Relaxed structures from a DFT study of these cases:
- an O vacancy with added NH near the interface of amorphous HfO2 on amorphous In2O3
- an O vacancy near the interface of amorphous HfO2 on amorphous In2O3

They can include metastable forms and reference structures, such as a clean host or a free molecule. Learned potentials proposed many of the starting structures, and made any amorphous part.

A periodic cell (HHf40In52NO157, charge +4, net moment 2 μB), relaxed in r2SCAN:
251
Lattice="11 0 0 0 11 0 0 0 26.2338" pbc="T T T"
O 10.869 9.489 0.044
O 9.503 7.156 0.336
Hf 7.688 8.139 0.273
O 5.815 9.438 0.264
O 0.038 4.543 0.445
Hf 5.617 5.466 0.359
O 3.912 6.427 0.496
In 9.802 0.242 0.649
O 1.061 0.812 0.591
O 7.718 0.885 0.727
In 1.822 5.698 0.686
O 2.761 3.685 0.993
O 2.804 9.691 1.11
In 5.746 0.321 1.415
In 0.808 2.873 1.417
In 4.275 8.262 1.429
O 3.808 1.271 1.598
O 6.52 7.118 1.637
O 8.658 9.365 1.686
O 9.922 1.987 1.891
In 10.74 8.354 1.968
In 7.946 2.856 2.083
O 5.607 4.577 2.12
O 1.571 7.316 2.105
In 2.162 0.147 2.481
O 6.128 1.994 2.659
In 4.22 3.051 2.73
O 1.075 4.803 2.89
O 8.279 4.709 3.06
O 0.228 10.199 3.098
O 5.655 10.146 3.24
O 1.414 1.962 3.288
O 4.292 7.479 3.398
In 7.523 9.176 3.382
In 6.513 5.922 3.475
In 10.185 5.332 3.609
In 2.392 6.452 3.824
O 10.053 7.452 3.764
In 10.332 1.421 3.918
O 8.295 1.972 4.102
O 3.546 4.503 4.192
O 7.187 7.559 4.527
O 2.731 10.543 4.495
In 6.377 0.934 4.579
O 4.383 1.979 4.661
O 10.483 3.428 4.748
In 1.625 3.608 4.661
In 4.282 9.031 4.853
O 7.928 10.421 4.97
In 0.849 9.589 5.064
O 2.285 8.046 5.323
O 6.444 4.989 5.42
In 8.331 3.581 5.487
O 1.333 5.586 5.577
O 10.773 0.467 5.696
O 9.263 5.481 5.675
In 8.99 7.508 5.675
In 4.833 3.69 5.829
In 3.25 0.853 6.125
O 6.732 2.385 6.216
O 5.154 10.667 6.166
O 1.89 2.554 6.446
O 10.413 8.876 6.489
O 4.665 7.878 6.63
In 9.059 10.557 6.657
In 10.817 4.912 6.975
In 2.676 6.712 7.019
In 6.057 6.305 7.124
O 7.601 7.865 7.222
O 4.223 5.161 7.269
O 9.698 3.082 7.41
In 0.389 1.576 7.525
O 4.259 2.291 7.485
O 1.936 10.849 7.571
In 6.064 1.331 7.848
In 5.791 9.293 7.84
O 1.604 4.993 8.14
O 7.476 10.742 8.085
O 10.144 6.444 8.269
O 10.21 0.074 8.389
In 3.013 3.586 8.516
In 0.428 9.217 8.54
O 7.33 5.138 8.591
O 1.798 7.66 8.668
O 4.793 10.903 8.998
In 8.338 7.112 9.073
O 5.898 7.609 9.123
In 8.752 3.495 9.286
O 1.583 2.123 9.373
In 2.741 0.289 9.53
O 6.689 2.369 9.585
In 0.712 6.03 9.699
O 9.609 8.813 9.678
In 8.728 10.802 9.93
O 10.476 4.35 10.01
O 4.099 4.135 10.194
In 6.089 4.47 10.164
O 1.397 9.96 10.386
O 9.397 1.81 10.587
In 5.674 0.819 10.8
O 6.765 10.012 10.876
In 0.428 2.86 11.066
In 5.84 7.963 11.135
O 7.947 7.233 11.186
O 3.691 0.959 11.316
O 7.872 4.285 11.286
O 1.691 4.735 11.523
O 0.469 7.128 11.46
O 5.747 5.837 11.81
In 9.692 8.262 11.777
In 1.95 8.618 11.819
In 3.666 5.281 11.949
O 3.725 7.477 11.916
O 9.125 10.325 11.983
In 8.36 2.598 12.316
O 6.733 1.283 12.524
O 1.067 1.646 12.798
In 7.644 5.799 12.849
O 10.274 3.693 12.858
In 0.236 5.53 12.944
In 3.162 2.047 12.958
In 7.271 10.315 13.077
O 4.456 3.585 13.177
O 5.994 8.672 13.155
O 0.213 9.036 13.288
O 9.435 6.811 13.436
O 3.05 9.258 13.504
In 10.376 10.931 13.482
O 9.285 1.665 13.98
O 3.87 5.936 14.136
Hf 4.412 7.952 14.13
O 7.287 3.875 14.201
O 1.525 4.139 14.288
Hf 0.199 2.713 14.557
O 8.827 9.542 14.584
O 3.664 0.957 14.684
O 6.384 6.412 14.684
Hf 5.305 4.413 14.815
O 0.726 6.555 14.767
In 2.143 10.467 14.79
O 7.069 0.451 15.066
Hf 10.311 8.013 15.094
O 0.481 0.624 15.158
Hf 8.039 2.393 15.504
Hf 2.356 5.624 15.522
O 4.875 9.587 15.516
O 9.745 3.658 15.675
O 0.998 9.018 15.803
Hf 5.274 0.678 15.918
O 3.565 3.946 15.976
O 5.924 2.644 16.075
O 3.203 7.472 16.119
O 9.043 6.399 16.189
H 5.463 9.164 16.192
Hf 8.19 10.248 16.496
O 9.268 0.958 16.563
O 1.018 2.514 16.589
Hf 7.098 6.744 16.555
O 5.647 5.277 16.791
O 6.865 8.644 16.941
O 9.627 8.874 16.883
N 2.744 10.819 16.99
Hf 9.375 4.721 17.327
Hf 0.136 0.858 17.436
O 8.018 3.214 17.443
O 1.747 5.17 17.407
Hf 1.982 8.453 17.435
O 3.638 0.559 17.481
O 6.288 10.994 17.533
Hf 2.537 3.323 17.628
Hf 6.215 3.891 18.041
O 0.482 7.334 18.1
O 0.672 10.082 18.234
O 7.645 5.57 18.271
O 4.417 3.037 18.516
O 8.537 10.378 18.663
O 10.634 4.411 18.793
O 1.671 1.596 18.89
Hf 10.038 8.751 18.942
O 10.158 1.56 19.071
O 5.655 7.801 19.149
O 2.963 9.134 19.112
Hf 6.594 9.587 19.051
Hf 1.121 5.828 19.44
O 8.235 7.942 19.391
O 2.979 6.483 19.494
O 2.165 3.92 19.628
Hf 2.845 0.099 19.706
O 5.988 4.484 20.033
O 4.916 10.46 20.041
Hf 0.274 2.912 20.182
Hf 7.045 6.526 20.227
Hf 8.935 0.587 20.442
Hf 3.966 7.829 20.431
Hf 4.128 3.535 20.528
O 0.023 7.432 20.543
O 10.34 9.959 20.532
O 7.18 1.795 20.568
O 3.679 1.581 20.873
O 7.253 10.214 20.991
O 8.468 5.169 21.076
O 0.294 4.868 21.208
O 9.591 2.482 21.332
O 1.83 10.7 21.348
O 5.44 6.9 21.453
Hf 5.696 0.677 21.613
Hf 7.465 3.508 21.775
O 3.245 4.66 21.908
Hf 0.737 9.02 21.857
O 1.129 2.435 21.994
O 7.882 7.475 21.99
O 2.634 8.049 21.963
O 5.404 2.809 22.14
Hf 9.858 6.398 22.064
O 9.238 0.187 22.447
O 9.967 8.463 22.782
O 4.23 10.899 22.765
Hf 2.484 1.056 22.939
Hf 8.072 9.559 22.901
Hf 1.376 4.402 23.027
O 6.444 4.881 22.991
O 0.714 6.466 23.108
Hf 10.216 1.796 23.325
Hf 6.418 6.87 23.388
O 6.758 0.333 23.465
O 8.172 2.829 23.488
Hf 4.46 4.414 23.58
O 6.164 8.886 23.554
O 3.01 2.834 23.82
O 0.793 0.617 23.894
O 4.524 6.466 23.874
O 1.124 9.04 23.885
O 10.76 3.687 23.977
O 9.284 6.219 24.016
Hf 2.587 7.302 24.012
O 2.545 5.22 24.454
Hf 5.019 10.286 24.571
Hf 10.449 7.902 24.822
O 8.532 9.023 24.838
O 3.149 0.457 24.911
O 3.504 8.917 24.895
O 9.347 1.197 25.052
Hf 7.412 1.833 25.123
O 5.075 3.884 25.439
In 9.446 4.701 25.428
O 6.856 6.586 25.381
O 5.503 1.112 25.58
O 1.251 7.267 25.608
Hf 1.776 10.135 25.612
In 3.622 2.275 25.901
O 7.825 3.62 26.217

A periodic cell (HHf40In52NO157, charge +3, net moment 1 μB), relaxed in r2SCAN:
251
Lattice="11 0 0 0 11 0 0 0 26.2338" pbc="T T T"
O 10.863 9.46 0.03
Hf 7.697 8.128 0.224
O 5.832 9.459 0.249
Hf 5.565 5.46 0.346
O 9.504 7.145 0.303
O 10.97 4.524 0.456
In 1.828 5.606 0.528
In 9.774 0.187 0.604
O 1.066 0.763 0.553
O 3.873 6.425 0.575
O 7.711 0.858 0.707
O 2.7 3.625 0.982
O 2.72 9.544 1.201
In 0.747 2.784 1.279
In 5.746 0.325 1.388
In 4.38 8.279 1.435
O 3.784 1.222 1.582
O 6.47 7.191 1.661
O 8.631 9.351 1.677
O 9.89 1.929 1.856
In 10.644 8.36 1.927
In 7.933 2.87 2.038
O 5.573 4.583 2.119
O 1.461 7.193 2.111
In 2.134 0.137 2.472
O 6.113 1.996 2.633
In 4.187 3.028 2.696
O 1.082 5.058 2.862
O 8.257 4.752 2.976
O 0.207 10.187 3.08
O 1.391 2.022 3.215
O 5.613 10.131 3.212
O 4.259 7.503 3.422
In 7.476 9.155 3.364
In 6.504 5.921 3.461
In 10.13 5.373 3.588
O 10.014 7.485 3.757
In 10.303 1.43 3.882
In 2.45 6.454 3.889
O 8.272 2.025 4.088
O 3.505 4.483 4.17
O 7.169 7.55 4.535
O 2.675 10.563 4.5
In 6.354 0.947 4.56
O 4.354 1.98 4.638
O 10.479 3.466 4.609
In 1.59 3.623 4.652
In 4.247 9.06 4.869
O 7.907 10.445 4.921
In 0.798 9.597 5.063
O 2.246 8.059 5.332
O 6.434 4.982 5.409
In 8.315 3.58 5.518
O 1.319 5.574 5.602
O 10.721 0.487 5.674
O 9.267 5.475 5.674
In 8.962 7.505 5.693
In 4.817 3.687 5.812
In 3.211 0.861 6.13
O 6.702 2.371 6.213
O 5.111 10.672 6.152
O 1.831 2.554 6.429
O 10.365 8.895 6.483
O 4.631 7.888 6.638
In 9.004 10.57 6.647
In 10.793 4.938 7.04
In 6.026 6.306 7.136
In 2.653 6.733 7.054
O 4.196 5.166 7.235
O 7.574 7.854 7.232
O 9.653 3.089 7.36
In 0.35 1.559 7.531
O 4.22 2.305 7.456
O 1.889 10.858 7.578
In 6.012 1.327 7.853
In 5.749 9.296 7.874
O 7.423 10.739 8.057
O 1.599 5.031 8.162
O 10.14 6.511 8.28
O 10.146 0.072 8.392
In 2.971 3.581 8.511
O 7.303 5.13 8.581
In 0.357 9.211 8.583
O 1.767 7.692 8.682
O 4.731 10.91 8.989
In 8.307 7.109 9.093
O 5.852 7.597 9.123
In 8.689 3.442 9.29
O 1.538 2.124 9.36
In 2.679 0.278 9.56
O 6.644 2.36 9.577
In 0.698 6.044 9.742
O 9.558 8.824 9.723
O 10.45 4.321 9.878
In 8.658 10.786 9.977
O 4.057 4.149 10.165
In 6.053 4.465 10.165
O 1.328 9.966 10.442
O 9.351 1.79 10.606
In 5.632 0.785 10.832
O 6.749 10.006 10.81
In 0.369 2.887 11.05
In 5.806 7.98 11.143
O 7.9 7.221 11.185
O 3.643 0.964 11.317
O 7.842 4.255 11.274
O 1.624 4.755 11.482
O 0.415 7.146 11.482
O 5.705 5.838 11.768
In 9.613 8.255 11.843
In 3.625 5.259 11.948
O 3.672 7.474 11.907
In 1.896 8.624 11.901
O 9.055 10.32 12.073
In 8.312 2.591 12.378
O 6.711 1.252 12.522
O 0.995 1.61 12.737
O 10.237 3.672 12.826
In 7.601 5.774 12.837
In 3.107 2.021 12.995
In 0.189 5.518 12.974
O 4.453 3.531 13.113
O 5.898 8.751 13.12
In 7.236 10.342 13.25
In 10.549 0.02 13.3
O 0.098 9.017 13.331
O 9.406 6.754 13.431
O 2.939 9.203 13.611
O 9.275 1.61 14.004
O 3.823 5.846 14.079
Hf 4.371 7.881 14.107
O 7.254 3.809 14.189
O 1.519 4.041 14.218
Hf 0.139 2.687 14.588
O 6.353 6.436 14.564
O 3.639 0.965 14.689
O 8.63 9.32 14.713
Hf 5.269 4.338 14.801
O 0.676 6.463 14.813
Hf 10.33 8.03 15.136
In 2.241 10.459 15.053
O 7 0.475 15.156
O 0.499 0.591 15.15
Hf 2.336 5.5 15.53
O 4.929 9.473 15.452
Hf 7.984 2.329 15.57
O 9.714 3.691 15.648
O 1.075 8.897 15.793
O 3.556 3.846 15.924
O 3.289 7.297 16.052
Hf 5.056 0.699 16.165
O 5.923 2.688 16.178
O 9.067 6.489 16.199
Hf 7.093 6.809 16.429
N 3.982 9.803 16.489
Hf 8.152 10.213 16.529
O 9.229 0.933 16.604
O 0.937 2.532 16.588
O 5.667 5.344 16.695
O 9.813 9.031 16.966
O 6.987 8.586 17.199
Hf 9.391 4.772 17.3
H 4.394 9.435 17.349
Hf 0.138 0.896 17.434
O 1.815 5.112 17.427
Hf 2.199 8.412 17.357
O 8.056 3.268 17.467
O 6.384 0.049 17.574
O 3.641 1.212 17.63
Hf 2.619 3.125 17.667
O 1.365 10.344 17.939
Hf 6.257 4.013 18.013
O 0.652 7.381 18.124
O 7.614 5.678 18.214
O 4.432 3.473 18.566
O 10.624 4.467 18.784
O 8.527 10.183 18.796
O 1.483 1.69 18.952
Hf 10.154 8.648 18.984
O 10.057 1.567 19.051
O 3.167 9.043 19.111
Hf 6.535 9.724 19.08
Hf 2.914 0.157 19.35
Hf 1.243 5.805 19.401
O 5.849 7.88 19.404
O 3.156 6.331 19.594
O 2.152 3.89 19.659
O 8.932 7.367 19.786
O 4.937 10.68 19.924
Hf 0.224 2.943 20.145
O 6.157 4.489 20.096
Hf 7.116 6.44 20.256
Hf 8.932 0.564 20.431
O 10.529 10.021 20.389
Hf 4.112 3.662 20.541
Hf 4.028 7.746 20.523
O 7.202 1.794 20.583
O 0.413 7.525 20.603
O 3.684 1.696 20.766
O 7.197 10.228 21.024
O 0.296 4.941 21.184
O 8.479 5.153 21.234
O 1.981 10.731 21.201
O 9.575 2.482 21.341
Hf 5.632 0.772 21.542
O 5.456 6.699 21.526
Hf 7.478 3.498 21.802
Hf 0.868 9.143 21.825
Hf 9.893 6.553 21.878
O 1.099 2.484 21.981
O 3.21 4.714 21.995
O 7.823 7.55 22.025
O 2.759 8.073 22.058
O 5.388 2.844 22.153
O 9.254 0.15 22.393
O 10.007 8.539 22.687
O 4.255 10.925 22.733
Hf 2.475 1.058 22.81
Hf 8.033 9.557 22.893
Hf 1.327 4.437 23.015
O 6.471 4.799 23.153
O 0.668 6.47 23.183
Hf 10.228 1.78 23.275
Hf 6.461 6.806 23.405
O 6.771 0.315 23.501
O 8.209 2.795 23.508
Hf 4.46 4.373 23.615
O 6.145 8.835 23.614
O 0.789 0.538 23.719
O 3.014 2.797 23.816
O 9.252 6.254 23.919
O 1.163 9.002 23.888
O 10.778 3.639 24.02
O 4.552 6.41 23.993
Hf 2.62 7.286 24.029
O 2.487 5.201 24.525
Hf 5.016 10.293 24.531
Hf 10.464 7.855 24.726
O 8.56 9 24.816
O 3.108 0.389 24.876
O 9.366 1.131 25.015
O 3.534 8.878 24.952
Hf 7.426 1.768 25.083
In 9.402 4.702 25.335
O 6.881 6.541 25.432
O 4.992 3.866 25.511
O 5.477 1.112 25.567
O 1.271 7.314 25.644
Hf 1.803 10.03 25.619
In 3.573 2.207 25.863
O 7.827 3.584 26.187

A periodic cell (HHf40In52NO157), relaxed in r2SCAN:
251
Lattice="11 0 0 0 11 0 0 0 26.2338" pbc="T T T"
O 10.88 9.497 0.012
Hf 7.716 8.143 0.215
Hf 5.587 5.483 0.332
O 9.524 7.154 0.267
O 5.834 9.473 0.262
O 10.992 4.583 0.41
O 3.898 6.452 0.525
In 9.835 0.24 0.635
O 1.063 0.841 0.57
In 1.811 5.704 0.566
O 7.73 0.878 0.746
O 2.721 3.687 0.993
O 2.789 9.683 1.113
In 5.728 0.348 1.395
In 0.762 2.92 1.42
In 4.311 8.295 1.411
O 3.78 1.279 1.596
O 6.506 7.182 1.64
O 8.664 9.344 1.669
O 9.902 1.994 1.893
In 10.724 8.327 1.897
In 7.925 2.873 2.047
O 5.582 4.607 2.11
O 1.515 7.25 2.074
In 2.12 0.156 2.451
O 6.099 2.021 2.644
In 4.187 3.073 2.703
O 1.014 4.757 2.898
O 8.257 4.732 3.025
O 0.198 10.187 3.063
O 5.624 10.169 3.23
O 1.37 1.958 3.291
In 7.488 9.183 3.337
O 4.256 7.503 3.39
In 6.5 5.94 3.454
In 10.153 5.339 3.617
O 10.037 7.461 3.745
In 2.36 6.44 3.785
In 10.285 1.431 3.918
O 8.245 2 4.094
O 3.5 4.513 4.177
O 7.163 7.577 4.503
O 2.676 10.56 4.5
In 6.337 0.949 4.573
O 4.343 1.998 4.652
In 1.573 3.607 4.665
O 10.428 3.421 4.765
In 4.232 9.047 4.848
O 7.897 10.434 4.939
In 0.789 9.584 5.032
O 2.239 8.044 5.276
O 6.415 5.004 5.413
In 8.295 3.581 5.517
O 1.27 5.59 5.564
O 10.713 0.467 5.692
O 9.227 5.491 5.671
In 8.959 7.521 5.654
In 4.796 3.711 5.819
In 3.198 0.865 6.138
O 6.687 2.383 6.227
O 5.093 10.682 6.164
O 1.831 2.552 6.44
O 10.368 8.892 6.471
O 4.617 7.908 6.634
In 8.992 10.548 6.666
In 10.758 4.94 7.015
In 2.622 6.728 6.988
In 6.019 6.334 7.145
O 4.177 5.192 7.235
O 7.581 7.888 7.188
O 9.631 3.103 7.422
In 0.326 1.585 7.533
O 4.208 2.33 7.47
O 1.881 10.888 7.611
In 6 1.361 7.886
In 5.721 9.325 7.876
O 1.569 5.02 8.131
O 7.402 10.759 8.075
O 10.086 6.467 8.296
O 10.122 0.103 8.397
In 2.965 3.606 8.544
O 7.281 5.142 8.587
O 1.702 7.697 8.573
In 0.381 9.275 8.581
O 4.704 10.942 9.017
In 8.272 7.162 9.083
O 5.935 7.635 9.107
In 8.696 3.492 9.334
O 1.504 2.158 9.361
In 2.66 0.337 9.608
O 6.622 2.374 9.612
In 0.707 6.07 9.708
O 9.564 8.858 9.686
O 10.451 4.364 9.97
In 8.623 10.805 9.993
O 4.04 4.191 10.183
In 6.032 4.479 10.174
O 1.348 9.975 10.449
O 9.328 1.809 10.623
O 6.688 10.007 10.84
In 5.58 0.809 10.876
In 0.352 2.884 11.082
O 7.919 7.298 11.178
In 5.684 8.002 11.159
O 3.601 1.126 11.344
O 7.835 4.263 11.286
O 3.572 7.441 11.281
O 0.461 7.154 11.445
O 1.669 4.732 11.525
O 5.732 5.894 11.731
In 9.686 8.272 11.801
In 1.994 8.611 11.893
In 3.652 5.416 11.962
O 9.051 10.299 12.054
In 8.289 2.592 12.422
O 6.734 1.201 12.512
O 0.959 1.599 12.733
In 7.666 5.851 12.743
O 10.232 3.686 12.866
In 0.223 5.514 12.936
In 3.034 2.245 13.034
O 4.462 3.696 13.116
O 5.845 8.694 13.173
In 7.213 10.271 13.221
O 0.197 9.037 13.284
In 10.513 10.995 13.328
O 9.49 6.795 13.4
O 3.117 9.095 13.583
O 9.284 1.581 14.013
O 7.227 3.548 14.151
O 1.611 3.935 14.214
O 3.963 6.077 14.159
O 3.644 1.047 14.616
Hf 0.138 2.664 14.602
O 6.685 6.072 14.568
O 0.768 6.44 14.735
Hf 4.56 8.099 14.679
O 8.74 9.331 14.664
Hf 5.394 4.363 14.796
In 2.279 10.434 14.922
O 6.907 0.411 15.149
O 0.519 0.553 15.138
Hf 10.421 8.038 15.106
Hf 2.421 5.521 15.524
Hf 7.964 2.258 15.599
O 9.705 3.669 15.646
O 1.171 8.823 15.721
O 6.221 8.45 15.836
O 3.596 3.88 15.939
N 3.975 9.754 16.082
Hf 4.955 0.737 16.164
O 5.928 2.684 16.24
O 9.229 6.558 16.254
O 3.322 7.186 16.343
Hf 7.162 6.857 16.447
Hf 8.072 10.106 16.475
O 9.138 0.866 16.586
O 0.897 2.461 16.604
O 5.705 5.399 16.712
H 4.465 9.443 16.918
O 10.036 9.406 16.89
Hf 9.416 4.768 17.289
Hf 0.082 0.778 17.398
O 1.716 5.074 17.373
Hf 2.197 8.481 17.394
O 8.055 3.271 17.467
O 6.239 10.751 17.48
O 3.674 1.214 17.635
Hf 2.572 3.147 17.651
O 7.844 8.399 17.771
O 1.505 10.418 17.87
Hf 6.253 4.029 18.002
O 0.593 7.471 18.144
O 7.665 5.645 18.253
O 4.407 3.49 18.553
O 10.602 4.457 18.805
Hf 9.88 8.646 18.798
O 8.479 10.416 18.813
O 10.083 1.566 19.046
O 1.498 1.685 18.952
Hf 6.579 9.7 19.124
O 3.174 9.055 19.16
Hf 2.924 0.166 19.349
Hf 1.195 5.831 19.39
O 5.841 7.859 19.357
O 2.133 3.905 19.643
O 3.129 6.307 19.558
O 9.064 7.207 19.913
O 4.959 10.714 19.919
Hf 0.242 2.93 20.136
O 6.147 4.48 20.09
Hf 7.15 6.417 20.218
O 10.491 9.899 20.248
Hf 8.946 0.607 20.436
Hf 4.1 3.673 20.526
Hf 4.027 7.699 20.495
O 7.207 1.802 20.596
O 0.527 7.414 20.675
O 3.679 1.709 20.774
O 7.194 10.245 21.061
O 0.288 4.909 21.196
O 1.936 10.755 21.198
O 9.586 2.489 21.349
O 8.435 5.141 21.293
Hf 5.625 0.779 21.536
O 5.48 6.675 21.499
Hf 0.849 9.106 21.726
Hf 7.454 3.494 21.831
Hf 9.907 6.534 21.844
O 1.095 2.468 21.996
O 3.201 4.725 21.981
O 7.804 7.597 21.999
O 2.797 8.079 22.041
O 5.377 2.854 22.153
O 9.334 0.121 22.382
O 10.018 8.525 22.643
O 4.262 10.93 22.733
Hf 2.474 1.061 22.818
Hf 8.053 9.559 22.887
Hf 1.325 4.443 23.027
O 6.462 4.79 23.193
O 0.657 6.455 23.22
Hf 10.237 1.786 23.291
Hf 6.484 6.809 23.376
O 6.791 0.323 23.521
O 8.212 2.777 23.516
Hf 4.445 4.399 23.617
O 6.165 8.838 23.641
O 0.82 0.594 23.823
O 2.998 2.821 23.814
O 1.163 9.038 23.816
O 9.22 6.28 23.899
O 10.761 3.653 24.011
O 4.562 6.44 23.96
Hf 2.63 7.314 24
O 2.507 5.228 24.512
Hf 5.035 10.308 24.539
Hf 10.48 7.871 24.686
O 8.588 9.015 24.803
O 3.144 0.431 24.869
O 3.532 8.914 24.913
O 9.366 1.122 25.026
Hf 7.439 1.77 25.105
In 9.405 4.75 25.331
O 6.894 6.56 25.414
O 4.988 3.885 25.509
O 5.49 1.131 25.588
O 1.29 7.38 25.608
Hf 1.788 10.089 25.557
In 3.547 2.245 25.878
O 7.838 3.603 26.189

A periodic cell (HHf40In52NO157), relaxed in r2SCAN:
251
Lattice="11 0 0 0 11 0 0 0 26.2338" pbc="T T T"
O 10.902 9.504 0.022
Hf 7.724 8.159 0.218
Hf 5.543 5.532 0.306
O 9.533 7.171 0.28
O 5.859 9.496 0.256
O 10.983 4.578 0.407
O 3.858 6.5 0.529
In 9.847 0.24 0.643
O 1.077 0.85 0.57
In 1.788 5.709 0.619
O 7.747 0.876 0.748
O 2.72 3.699 0.995
O 2.805 9.695 1.132
In 5.737 0.371 1.386
In 0.764 2.918 1.408
In 4.339 8.323 1.44
O 3.785 1.295 1.593
O 6.466 7.234 1.646
O 8.665 9.347 1.682
O 9.907 1.998 1.896
In 10.711 8.341 1.911
In 7.933 2.885 2.032
O 5.558 4.644 2.082
O 1.497 7.273 2.099
In 2.127 0.17 2.461
O 6.1 2.047 2.635
In 4.187 3.096 2.692
O 1.005 4.771 2.888
O 8.245 4.753 2.994
O 0.188 10.21 3.062
O 5.601 10.178 3.209
O 1.366 1.97 3.29
In 7.459 9.187 3.332
In 6.484 5.945 3.444
O 4.239 7.512 3.413
In 10.138 5.345 3.607
In 2.346 6.459 3.802
O 10.032 7.469 3.76
In 10.278 1.444 3.918
O 8.237 2.018 4.092
O 3.492 4.524 4.173
O 7.15 7.577 4.496
O 2.655 10.567 4.502
In 6.32 0.963 4.563
O 4.33 2.003 4.642
In 1.569 3.618 4.657
O 10.425 3.435 4.77
In 4.204 9.054 4.862
O 7.865 10.446 4.93
In 0.762 9.593 5.032
O 2.21 8.06 5.295
O 6.396 5.004 5.407
In 8.273 3.579 5.527
O 1.26 5.597 5.56
O 10.684 0.47 5.69
O 9.202 5.487 5.656
In 8.94 7.517 5.654
In 4.779 3.713 5.817
In 3.175 0.873 6.133
O 6.666 2.377 6.229
O 5.066 10.682 6.162
O 1.807 2.559 6.437
O 10.338 8.9 6.472
O 4.585 7.905 6.639
In 8.954 10.553 6.661
In 10.734 4.925 6.989
In 2.594 6.736 7.002
In 5.991 6.33 7.147
O 4.146 5.191 7.232
O 7.558 7.879 7.18
O 9.6 3.097 7.422
In 0.296 1.58 7.525
O 4.186 2.33 7.463
O 1.854 10.894 7.601
In 5.971 1.352 7.888
In 5.689 9.324 7.876
O 1.531 5.014 8.123
O 7.368 10.749 8.075
O 10.046 6.446 8.276
O 10.079 0.103 8.391
In 2.931 3.602 8.527
O 7.251 5.123 8.592
O 1.655 7.695 8.586
In 0.333 9.276 8.563
O 4.669 10.938 9.02
In 8.241 7.151 9.075
O 5.909 7.625 9.085
O 1.466 2.161 9.346
In 8.658 3.467 9.343
In 2.631 0.351 9.602
O 6.598 2.357 9.614
In 0.647 6.045 9.694
O 9.531 8.844 9.692
O 10.396 4.348 9.996
In 8.587 10.781 10.004
O 4.003 4.175 10.171
In 5.998 4.455 10.174
O 1.274 10.014 10.417
O 9.299 1.778 10.633
O 6.645 9.991 10.831
In 5.549 0.797 10.892
In 0.329 2.858 11.08
In 5.647 8.007 11.131
O 7.869 7.29 11.164
O 3.538 7.46 11.223
O 3.573 1.176 11.323
O 7.782 4.223 11.318
O 0.405 7.131 11.426
O 1.624 4.717 11.509
O 5.687 5.906 11.684
In 9.625 8.238 11.821
In 1.918 8.593 11.783
In 3.61 5.424 11.921
O 8.994 10.266 12.083
In 8.274 2.551 12.445
O 6.705 1.168 12.53
O 0.951 1.55 12.714
In 7.595 5.842 12.726
O 10.225 3.63 12.877
In 0.171 5.485 12.92
In 3.04 2.292 13.037
O 4.501 3.735 13.119
O 5.774 8.671 13.173
O 0.121 8.985 13.286
In 7.177 10.237 13.264
In 10.528 10.968 13.278
O 9.437 6.724 13.376
O 3.013 9.197 13.426
O 9.279 1.514 14.022
O 3.71 6.156 13.99
O 7.262 3.466 14.206
O 1.643 3.848 14.171
O 6.585 6.017 14.544
Hf 4.312 8.079 14.508
O 3.7 1.097 14.588
Hf 0.138 2.612 14.59
O 8.665 9.188 14.733
Hf 5.439 4.227 14.838
O 0.69 6.336 14.77
In 2.281 10.494 14.86
O 0.503 0.528 15.135
Hf 10.43 7.987 15.143
O 6.943 0.32 15.177
Hf 2.392 5.46 15.491
Hf 7.974 2.166 15.637
O 9.727 3.583 15.67
O 1.191 8.802 15.685
O 5.967 8.312 15.775
O 3.623 3.861 15.925
N 3.869 9.717 16.082
Hf 4.902 0.561 16.191
O 9.188 6.446 16.222
O 5.954 2.606 16.269
O 3.346 7.086 16.279
Hf 7.171 6.769 16.437
H 5.538 8.87 16.45
Hf 8.17 10.059 16.533
O 9.22 0.801 16.627
O 0.973 2.445 16.584
O 5.748 5.304 16.726
O 10.003 9.135 16.944
Hf 9.436 4.706 17.293
Hf 2.428 8.581 17.268
Hf 0.154 0.819 17.437
O 1.765 5.022 17.377
O 8.098 3.194 17.504
O 6.306 10.719 17.486
O 3.655 1.152 17.638
O 7.565 8.367 17.632
Hf 2.63 3.116 17.656
Hf 6.301 3.952 18.028
O 1.409 10.345 17.988
O 0.794 7.441 18.111
O 7.692 5.608 18.242
O 4.457 3.415 18.564
O 10.649 4.459 18.801
O 8.583 10.269 18.839
Hf 10.228 8.615 18.934
O 10.104 1.577 19.049
O 1.525 1.673 18.965
Hf 6.631 9.657 19.129
O 3.21 9.015 19.194
Hf 1.287 5.827 19.327
Hf 2.953 0.129 19.383
O 5.854 7.849 19.44
O 2.178 3.879 19.638
O 3.231 6.214 19.626
O 9.082 7.28 19.854
O 5.001 10.715 19.906
Hf 0.275 2.945 20.142
O 6.183 4.477 20.094
Hf 7.184 6.418 20.215
Hf 8.99 0.574 20.434
O 10.593 9.983 20.357
Hf 4.131 3.683 20.526
Hf 4.057 7.666 20.536
O 7.25 1.8 20.584
O 0.51 7.509 20.594
O 3.71 1.704 20.782
O 7.23 10.251 21.062
O 0.34 4.954 21.172
O 2.015 10.739 21.24
O 9.623 2.492 21.348
O 8.485 5.153 21.275
Hf 5.657 0.782 21.516
O 5.522 6.636 21.543
Hf 7.501 3.492 21.82
Hf 9.938 6.564 21.831
Hf 0.918 9.119 21.798
O 1.135 2.486 21.997
O 3.235 4.717 21.995
O 7.848 7.597 21.986
O 5.419 2.858 22.141
O 2.818 8.047 22.084
O 9.333 0.144 22.398
O 10.049 8.544 22.663
O 4.309 10.942 22.739
Hf 2.524 1.08 22.826
Hf 8.074 9.569 22.895
Hf 1.351 4.471 23.01
O 6.52 4.774 23.21
O 0.675 6.488 23.19
Hf 10.271 1.793 23.289
Hf 6.552 6.793 23.388
O 6.828 0.308 23.538
O 8.246 2.769 23.508
Hf 4.489 4.398 23.613
O 6.193 8.823 23.643
O 0.853 0.587 23.8
O 3.049 2.824 23.824
O 9.227 6.291 23.89
O 1.197 9.033 23.867
O 10.786 3.671 23.994
O 4.627 6.423 24.03
Hf 2.67 7.305 24.057
O 2.528 5.233 24.499
Hf 5.069 10.309 24.542
Hf 10.494 7.878 24.703
O 8.605 9.024 24.814
O 3.171 0.437 24.872
O 3.561 8.921 24.94
O 9.408 1.131 25.033
Hf 7.473 1.763 25.099
In 9.411 4.742 25.309
O 6.934 6.552 25.44
O 4.998 3.899 25.519
O 5.513 1.147 25.581
O 1.284 7.342 25.618
Hf 1.815 10.111 25.578
In 3.57 2.26 25.879
O 7.872 3.581 26.173
